Relaxed structures: amorphous Al0.5Ba0.5O1.07N0.12 on GaN

The learned potential PET-MAD made the insulator by melting and quenching. DFT then relaxed each cell, the stacks only partly.

A cell of the glass alone (Al24Ba24N6O51), relaxed in r2SCAN:
105
Lattice="11.8956 0.2445 0.0629 0.2445 12.1292 -0.5467 0.0629 -0.5467 12.884" pbc="T T T"
Al 2.052 10.873 -0.234
O 2.023 0.507 0.136
O 11.797 6.192 0.384
O 11.486 2.367 0.534
Ba 2.331 5.147 0.626
Ba 5.096 11.826 0.722
Ba 12.062 8.648 0.915
O 4.717 9.172 1.129
N 6.535 1.596 1.157
Ba 6.516 7.445 1.364
Ba 6.518 4.002 1.465
Ba 10.42 4.613 1.549
O 2.193 10.374 1.456
Al 3.487 9.542 2.341
Ba 8.872 1.019 2.362
O 4.612 5.537 2.355
O 8.74 7.867 2.539
Ba 1.158 1.309 2.599
O 3.081 7.992 3.015
O 8.475 10.904 3.325
O 11.125 0.38 3.438
O 4.186 10.776 3.376
O 11.814 3.704 3.475
O 2.012 5.463 3.522
Al 3.587 6.378 3.508
Al 9.155 9.243 3.516
O 10.95 9.561 3.503
O 8.078 3.813 3.624
Al 11.624 11.179 3.98
Al 0.685 4.656 4.436
Al 2.995 11.528 4.443
Ba 1.069 7.925 4.542
O 2.994 1.117 4.747
Ba 3.763 3.616 4.708
N 1.362 10.773 4.716
Al 8.896 11.768 4.806
Ba 8.942 6.169 4.919
O 8.232 1.329 5.057
Al 7.647 3.034 5.148
O 11.473 6.137 5.107
O 4.102 6.229 5.174
O 8.573 8.802 5.175
O 10.536 11.641 5.31
Ba 5.638 0.316 5.395
Ba 10.797 2.245 5.669
O 5.993 2.893 5.701
O 1.377 3.832 5.859
O 3.527 11.124 6.182
O 8.005 11.241 6.209
O 8.684 3.736 6.437
Al 7.613 9.545 6.484
Al 1.839 10.478 6.488
O 5.89 9.598 6.831
O 1.515 8.801 6.939
Ba 10.707 9.656 6.94
Ba 4.94 7.138 7.246
Al 4.861 10.975 7.396
O 7.475 6.081 7.469
Ba 1.679 1.883 7.615
Ba 0.682 5.759 7.689
O 1.135 11.42 7.798
Al 8.603 4.733 7.884
O 8.391 8.79 7.888
O 5.426 0.412 8.007
O 10.883 1.582 8.111
O 9.89 5.977 8.163
Ba 5.626 3.167 8.378
Ba 8.344 0.886 8.629
Al 8.495 7.155 8.573
O 10.32 11.244 8.753
O 4.199 10.557 8.927
Al 11.399 0.334 9.23
O 3.412 2.551 9.306
O 8.249 3.731 9.302
O 0.897 3.838 9.285
O 5.734 5.433 9.619
O 3.332 7.23 9.632
Ba 1.953 9.475 9.572
Ba 6.215 9.251 10.052
O 0.504 7.027 10.163
Al 2.281 3.487 10.322
N 8.209 7.225 10.344
Al 4.373 6.033 10.518
Ba 4.229 0.609 10.795
Ba 10.726 5.349 10.782
Al 2.03 6.597 10.84
Al 6.875 6.145 10.909
N 11.667 0.742 10.983
Al 8.008 3.384 11.046
N 2.955 5.009 11.021
Ba 10.227 10.222 10.998
O 7.033 1.901 11.062
O 6.673 11.332 11.27
N 5.4 7.069 11.719
O 2.053 2.416 11.759
O 9.545 3.035 11.849
O 3.616 9.741 11.821
O 7.361 4.759 11.959
O 0.6 9.75 12.014
Al 10.372 1.486 12.064
Al 0.98 1.092 12.162
Al 7.263 0.649 12.371
O 2.477 7.31 12.45
Al 4.069 8.117 12.444
O 9.055 0.351 12.49

A cell of the glass alone (Al24Ba24N6O51), relaxed in r2SCAN:
105
Lattice="12.4643 0.3909 -0.0461 0.3909 12.9892 -0.4347 -0.0461 -0.4347 11.9803" pbc="T T T"
Ba 2.748 10.267 -0.282
Al 9.92 2.729 -0.005
Ba 11.62 11.208 -0.003
O 7.983 11.603 0.031
O 8.245 3.148 0.074
O 9.184 8.99 0.076
O 10.191 1.016 0.253
Ba 10.249 6.592 0.256
O 5.22 11.316 0.342
Al 3.675 7.193 0.398
O 2.009 7.676 0.874
N 4.162 5.552 1.01
O 4.727 8.542 1.018
O 11.039 3.645 1.105
Al 8.563 10.287 1.102
O 7.987 6.253 1.589
Al 5.439 10.052 1.612
Ba 0.392 0.923 1.713
Ba 6.447 4.175 1.772
Ba 1.643 5.024 1.935
O 7.111 9.731 1.927
Ba 8.435 0.64 2.002
O 11.833 7.88 2.032
O 9.745 11.221 2.02
Al 0.975 8.224 2.188
O 0.864 9.954 2.324
Ba 4.487 0.196 2.791
Al 11.04 3.983 2.894
O 10.462 5.686 2.95
O 4.579 10.506 3.042
O 6.417 1.996 3.122
Al 8.675 6.211 3.171
O 0.232 3.332 3.328
O 2.208 0.491 3.421
Ba 4.3 7.511 3.407
Al 11.09 7.278 3.477
O 1.652 7.304 3.595
O 9.8 3.178 3.787
O 9.33 7.714 3.86
Ba 11.221 10.912 3.934
Ba 2.337 11.208 4.121
O 7.806 5.159 4.272
Al 6.542 1.475 4.771
O 12.428 13.004 4.758
Ba 6.649 10.507 4.946
Al 8.762 3.853 5.032
N 11.689 7.833 5.095
N 5.614 0.105 5.335
Ba 1.219 1.935 5.274
Al 1.228 7.63 5.292
O 5.371 8.239 5.538
Al 9.787 8.232 5.543
O 7.81 2.378 5.552
O 2.515 8.911 5.619
O 9.386 9.945 5.555
O 3.629 6.213 6.038
Al 3.842 7.959 6.374
Ba 6.526 6.225 6.644
O 9.002 7.153 6.692
O 1.502 3.981 6.814
Al 11.508 0.276 6.856
N 9.168 4.181 6.871
Al 11.889 7.417 6.952
O 11.337 11.688 7.039
Al 8.715 2.371 7.13
Al 2.294 5.504 7.067
N 1.215 7.038 7.059
Al 10.091 10.452 7.11
O 10.158 1.393 7.214
O 11.077 8.966 7.389
O 5.795 10.651 7.555
Al 9.542 5.779 7.737
O 0.392 0.593 7.788
O 11.257 6.154 7.978
Ba 5.347 0.577 8.108
Ba 11.848 3.456 8.076
O 4.275 8.142 8.113
Ba 0.977 9.817 8.11
O 7.654 1.905 8.426
N 8.876 10.679 8.401
O 3.018 5.492 8.698
Al 4.752 9.785 8.713
Al 7.143 10.772 8.696
Al 4.242 6.645 9.18
O 3.311 10.57 9.233
O 5.813 5.941 9.267
O 8.895 5.96 9.387
Ba 9.763 8.476 9.548
Ba 9.103 0.131 9.672
O 3.776 1.617 9.659
O 6.762 12.181 9.752
Ba 7.446 3.957 9.855
O 6.197 9.673 9.926
Ba 1.777 0.135 9.984
Ba 0.968 6.611 10.086
O 12.377 9.231 10.171
O 10.817 2.899 10.563
Ba 3.161 3.637 10.609
O 3.616 7.249 10.687
Al 6.448 11.099 11.124
O 12.551 5.138 11.53
O 1.172 11.739 11.537
Al 12.14 3.463 11.619
Ba 6.753 7.297 11.584
O 1.139 2.165 11.791

A cell of the glass alone (Al24Ba24N6O51), relaxed in r2SCAN:
105
Lattice="12.1702 0.006 0.1059 0.006 12.5604 0.3259 0.1059 0.3259 12.3218" pbc="T T T"
O 2.023 3.657 0.247
O 8.809 6.527 0.317
O 10.771 0.265 0.439
Ba 2.159 8.616 0.373
O 7.669 0.357 0.469
Al 3.476 4.743 0.504
Ba 6.009 6.852 0.472
Ba 0.067 5.381 0.711
O 2.972 6.337 0.976
Al 8.97 4.917 1.091
O 9.469 10.616 1.162
Ba 5.855 2.331 1.293
O 0.312 10.536 1.773
O 7.461 4.537 1.885
Al 10.953 11.383 1.888
Al 2.257 3.105 1.985
O 3.818 3.956 2.099
O 2.499 1.421 2.186
O 9.992 4.648 2.499
O 6.525 8.008 2.587
O 2.83 11.303 2.67
Ba 10.949 1.924 2.849
Ba 9.179 8.205 2.849
O 1.043 3.939 2.955
Al 3.367 0.23 3.131
Al 1.437 10.312 3.112
O 2.171 8.697 3.257
Ba 4.767 9.741 3.317
Ba 7.823 12.238 3.3
Al 8.393 4.035 3.359
O 10.445 11.977 3.444
O 5.124 12.62 3.521
N 8.425 2.266 3.619
Ba 2.896 5.824 3.672
O 10.946 7.421 4.648
O 8.424 5.102 4.745
O 0.875 10.836 4.697
O 2.86 0.324 4.828
Ba 11.319 4.961 4.827
Ba 6.359 6.858 4.985
Al 7.912 1.946 5.348
O 8.417 8.478 5.347
O 11.205 2.073 5.558
Ba 0.948 8.435 5.747
O 5.187 9.211 5.751
Al 1.88 11.632 5.894
O 7.917 12.685 5.851
N 4.198 4.961 5.979
Al 9.879 7.756 6.027
Ba 10.701 11.941 6.027
N 6.24 2.392 6.08
O 1.47 5.885 6.093
Ba 1.445 2.294 6.235
Ba 5.263 12.708 6.227
Al 8.476 4.86 6.539
Al 5.547 3.99 6.678
O 2.771 10.41 6.786
N 8.732 3.02 6.913
O 10.807 9.042 6.949
O 6.826 5.265 6.992
Al 3.031 5.87 6.956
N 9.673 6.205 7.1
Al 4.093 9.308 7.106
Ba 7.341 10.025 7.099
O 0.909 12.432 7.077
Al 10.461 2.402 7.166
O 3.335 7.701 7.436
Al 7.113 2.347 7.781
O 11.771 3.273 7.976
O 10.32 1.039 8.282
O 9.344 11.114 8.298
Ba 12.236 5.589 8.41
O 5.729 3.314 8.478
Al 10.2 9.603 8.487
O 4.989 9.881 8.515
O 7.41 0.806 8.609
O 2.811 5.601 8.746
O 8.776 8.561 8.749
Al 9.275 6.868 8.768
Al 9.017 12.609 9.148
Al 2.848 7.342 9.18
Ba 1.475 11.268 9.258
Ba 5.803 5.78 9.4
O 1.279 7.967 9.495
O 8.213 5.995 9.928
O 11.286 9.699 9.855
O 1.585 1.104 10.022
N 10.688 6.878 10.047
Ba 3.538 3.01 10.146
O 4.085 7.861 10.282
Al 4.761 9.524 10.266
Ba 11.483 1.988 10.373
Al 11.928 8.153 10.491
O 9.128 12.216 10.87
O 3.589 10.656 10.992
Al 9.512 6.027 11.11
O 6.274 9.506 11.187
Ba 6.191 12.394 11.162
Ba 8.863 9.421 11.354
O 4.595 1.45 11.742
O 4.886 4.858 11.721
O 9.956 4.575 12.023
O 12.242 8.045 12.2
Al 9.267 12.528 12.581
Ba 2.489 12.769 12.573

A cell of the glass alone (Al24Ba24N6O51), relaxed in r2SCAN:
105
Lattice="11.7723 0.0753 0.1008 0.0753 12.0101 -0.1182 0.1008 -0.1182 13.2464" pbc="T T T"
O 6.909 6.299 0.233
Ba 11.774 3.377 0.355
O 0.469 9.549 0.689
Al 7.217 10.644 0.734
O 4.503 4.964 0.762
O 10.317 0.982 0.877
O 2.16 1.58 0.91
O 10.117 5.154 0.991
O 7.487 8.841 1.054
O 5.484 10.389 1.099
Al 5.635 6.079 1.434
O 4.913 7.655 1.669
Ba 10.11 9.294 1.717
Ba 2.463 8.632 1.938
Al 5.936 8.967 2.079
N 8.083 11.43 2.101
Al 9.246 0.846 2.273
Ba 5.562 2.352 2.394
O 8.34 2.308 2.83
O 6.4 5.447 2.868
Ba 1.209 0.537 3.071
Ba 8.934 4.818 3.061
O 10.335 0.332 3.614
O 3.119 10.79 3.594
N 6.166 9.413 3.848
Al 7.23 11.088 3.753
O 1.419 7.71 4.075
O 10.796 9.467 4.237
Al 4.72 10.828 4.292
O 4.546 3.954 4.402
N 5.812 0.243 4.469
Al 5.679 5.288 4.461
O 10.512 6.539 4.613
Al 10.314 11.12 4.722
Ba 2.321 5.347 4.754
Al 11.596 7.975 4.812
O 4.822 6.785 5.054
O 8.547 10.962 5.093
O 1.514 1.692 5.203
Al 5.408 8.468 5.348
Ba 8.001 1.701 5.395
O 7.125 4.988 5.43
Ba 8.509 8.192 5.389
Ba 1.891 9.902 5.873
O 4.444 9.888 5.859
O 11.454 11.631 5.965
Ba 3.985 1.976 6.093
Al 10.776 6.221 6.42
Al 0.614 0.977 6.52
N 11.434 7.955 6.668
O 6.431 8.255 6.771
N 11.806 4.788 6.865
Al 7.915 4.911 6.959
O 9.104 6.181 7.089
O 8.859 3.413 7.251
O 3.168 4.094 7.326
O 6.494 1.703 7.638
O 11.249 1.977 7.614
O 2.152 6.567 7.552
O 1.792 0.275 7.655
Al 10.636 3.605 7.662
Al 1.635 4.86 7.723
Ba 6.571 10.876 7.661
Ba 4.794 6.309 7.787
Al 0.788 7.618 8.003
O 6.805 4.619 8.308
Ba 10.868 10.575 8.47
Al 7.428 2.867 8.569
O 1.38 9.161 8.55
O 10.469 4.293 9.347
O 1.432 4.428 9.431
O 11.628 6.944 9.442
Ba 2.958 10.804 9.436
O 8.486 9.92 9.475
Ba 8.928 7.064 9.595
Ba 0.698 1.74 9.826
Ba 3.781 3.411 9.895
Al 11.774 5.311 10.11
O 5.696 10.22 10.06
N 8.015 2.558 10.229
O 11.595 11.612 10.568
Al 9.446 3.579 10.657
Al 7.276 9.801 10.738
O 4.458 5.423 11.201
O 2.91 1.205 11.314
O 7.257 8.148 11.403
O 10.661 2.668 11.529
O 8.936 5.074 11.499
Ba 9.289 0.532 11.719
Ba 0.851 8.044 11.744
O 11.604 5.567 11.816
O 2.881 9.84 11.753
Ba 4.631 8.007 11.977
Ba 6.554 4.019 12.113
Ba 4.854 11.59 12.221
O 7.496 10.78 12.252
O 2.572 3.721 12.408
Al 3.442 5.216 12.71
Al 10.08 5.76 12.681
Ba 1.026 11.55 12.708
O 9.633 7.473 12.784
Al 3.216 2.147 12.854
O 2.636 6.735 13.002
Al 7.888 7.575 12.951
O 4.963 2.025 13.108

A cell of the glass alone (Al24Ba24N6O51), relaxed in r2SCAN:
105
Lattice="12.129 0.1573 -0.033 0.1573 13.001 -0.076 -0.033 -0.076 11.7654" pbc="T T T"
Ba 3.744 3.748 0.015
O 11.579 3.93 0.294
O 10.349 6.457 0.671
O 11.666 11.031 0.824
Ba 0.893 6.379 1.021
Al 7.375 2.602 1.297
Ba 6.773 10.197 1.345
O 4.679 11.516 1.255
N 8.777 3.892 1.398
Al 10.408 4.774 1.352
Al 3.14 10.662 1.418
Ba 0.799 0.147 1.506
O 7.089 6.655 1.494
O 2.932 1.707 1.555
O 9.315 9.735 1.658
O 6.093 3.796 1.764
O 3.388 8.938 1.9
Al 7.404 4.994 2.078
Ba 4.481 6.603 2.187
Al 10.549 10.836 2.205
O 2.471 4.582 2.354
O 9.924 12.472 2.499
O 7.467 1.45 2.617
Al 2.455 2.849 2.796
O 2.38 11.553 2.778
O 11.067 5.244 2.957
Ba 9.38 7.554 2.956
Ba 4.545 12.866 3.345
Al 8.431 13.045 3.322
O 7.153 11.847 3.583
O 0.995 2.168 3.688
O 11.401 10.328 3.695
O 7.532 5.216 3.808
Ba 9.49 3.29 4.151
O 3.362 2.78 4.341
Ba 2.155 9.656 4.367
Ba 6.02 2.661 4.483
Ba 1.033 5.022 4.574
Ba 11.564 13.074 4.652
O 8.961 0.79 4.845
Al 2.004 2.004 5.216
O 9.517 8.745 5.343
Al 10.849 9.897 5.358
O 2.27 0.337 5.638
Ba 7.107 10.311 5.614
Ba 6.496 5.824 6.04
N 2.416 6.983 6.062
O 0.179 9.016 6.108
O 4.587 11.431 6.089
O 7.745 3.328 6.242
O 5.487 8.199 6.315
O 10.651 11.385 6.258
O 4.873 1.303 6.367
O 1.212 3.004 6.445
Al 3.722 0.041 6.627
O 10.651 3.853 6.686
Al 3.872 7.82 6.963
Ba 10.672 6.95 7.06
Al 1.45 8.257 7.058
Al 8.987 4.066 7.24
O 11.389 1.094 7.261
Ba 8.924 0.16 7.39
Al 11.887 2.752 7.432
N 8.566 5.868 7.51
N 2.851 9.376 7.483
Al 3.966 10.769 7.655
Ba 0.667 11.699 7.925
O 3.278 12.397 8.114
Ba 2.01 5.039 8.199
O 7.816 10.705 8.186
Ba 5.9 2.578 8.315
O 4.162 6.897 8.497
O 0.649 7.589 8.492
Ba 7.096 8.253 8.601
O 6.29 5.246 8.777
O 8.5 3.519 8.897
O 5.108 10.525 9.001
O 6.423 0.199 9.131
Al 7.971 5.214 9.11
O 0.084 3.039 9.163
Al 6.598 11.416 9.181
O 3.994 4.063 9.311
Al 4.805 5.62 9.565
Al 12.01 8.552 9.787
O 11.974 10.349 9.814
O 10.765 5.385 9.852
O 10.305 8.091 9.935
O 9.099 0.097 10.188
Al 12.097 4.396 10.435
Ba 3.616 8.623 10.461
Al 7.43 0.271 10.631
O 8.126 6.224 10.566
Ba 9.79 2.432 10.725
O 1.481 5.042 10.77
Al 9.895 6.581 10.754
Ba 9.517 10.541 10.797
Ba 4.106 12.639 10.833
O 6.994 11.633 10.951
O 6.625 8.52 11.06
N 4.928 6.16 11.32
O 0.844 8.385 11.311
O 7.088 1.723 11.521
Al 6.638 6.841 11.542
Al 0.689 10.185 11.471
N 2.255 11.045 11.604

A cell of the glass alone (Al24Ba24N6O51), relaxed in r2SCAN:
105
Lattice="12.59 0.1818 -0.2129 0.1818 12.1285 -0.2397 -0.2129 -0.2397 12.3569" pbc="T T T"
Ba 3.918 7.926 -0.203
O 11.75 1.554 -0.074
O 5.791 4.179 -0.072
O 9.196 2.054 -0.024
Al 1.562 5.566 -0.049
O 10.175 8.445 0.117
Ba 7.485 9.594 0.071
Ba 8.851 4.717 0.651
Ba 2.991 11.899 0.675
Ba 6.47 1.493 0.841
Al 0.074 2.755 0.931
O 4.756 9.931 1.08
Al 10.423 1.796 1.233
O 1.957 6.32 1.473
N 1.627 2.23 1.601
O 11.202 3.343 1.696
Al 5.424 4.346 1.651
Al 10.164 8.084 1.845
O 4.73 5.888 2.136
O 7.223 11.392 2.082
O 9.676 6.444 2.241
O 4.484 2.99 2.27
O 7 4.102 2.408
Ba 1.514 8.93 2.397
Al 5.526 10.766 2.371
O 10.318 0.729 2.55
O 11.715 8.417 2.6
O 8.901 9.077 2.61
Ba 12.234 5.668 2.729
Al 2.792 2.885 2.848
Al 3.106 6.012 2.861
O 4.467 0.051 3.066
Ba 7.147 6.904 3.181
Al 7.802 10.222 3.302
O 2.101 11.255 3.404
O 6.156 9.554 3.479
O 2.547 4.506 3.613
O 2.974 7.455 3.831
Ba 0.007 0.689 3.962
Al 3.221 0.155 4.291
O 2.623 1.839 4.356
Ba 5.9 3.525 4.776
O 8.432 10.714 4.849
Ba 9.252 0.917 4.928
Ba 10.785 9.299 4.86
O 12.235 5.104 5.035
O 7.147 5.598 5.242
Ba 4.516 8.869 5.351
O 11.53 11.686 5.352
O 7.17 8.308 5.628
O 3.919 11.724 5.653
Ba 1.299 3.615 6.029
Ba 9.854 5.28 6.097
Al 7.665 9.877 6.228
O 6.113 1.397 6.427
Al 6.934 6.775 6.528
O 6.261 10.677 6.864
Al 5.104 0.019 6.978
O 11.192 2.837 6.973
O 10.831 7.811 6.957
O 5.207 6.859 7.068
N 8.3 3.477 7.263
O 8.871 9.734 7.521
O 8.799 0.895 7.566
Al 7.306 2.005 7.568
Ba 2.121 11.844 7.728
Al 9.694 2.455 7.89
N 8.136 6.806 7.904
Ba 11.081 11.447 7.91
Al 9.427 8.076 8.007
Ba 3.402 5.988 8.519
N 4.397 0.374 8.644
O 0.961 1.918 8.627
Al 12.032 2.963 8.564
Ba 0.027 7.384 8.9
O 12.362 4.644 9.062
O 6.72 2.013 9.247
Ba 7.777 11.556 9.241
Ba 6.122 8.18 9.252
O 0.441 9.961 9.394
N 10.575 2.336 9.536
Ba 7.677 4.817 9.494
Al 5.018 1.829 9.595
O 2.722 8.225 9.649
O 4.254 3.423 9.681
O 10.158 8.237 9.676
Al 4.597 11.553 10.071
O 4.99 6.05 10.343
Al 1.926 9.67 10.324
O 2.855 11.182 10.254
O 10.077 11.777 10.39
N 5.91 10.422 10.592
Al 11.805 5.107 10.671
Ba 2.111 2.263 10.899
Al 10.203 1.334 10.997
O 10.15 5.586 10.952
Al 9.516 7.263 11.028
Al 4.501 4.534 11.057
O 7.782 7.126 11.148
O 4.562 1.058 11.203
O 0.299 6.295 11.285
Ba 11.508 10.051 11.511
O 2.82 4.789 11.557
O 1.572 9.471 12.068
O 0.1 3.939 12.18
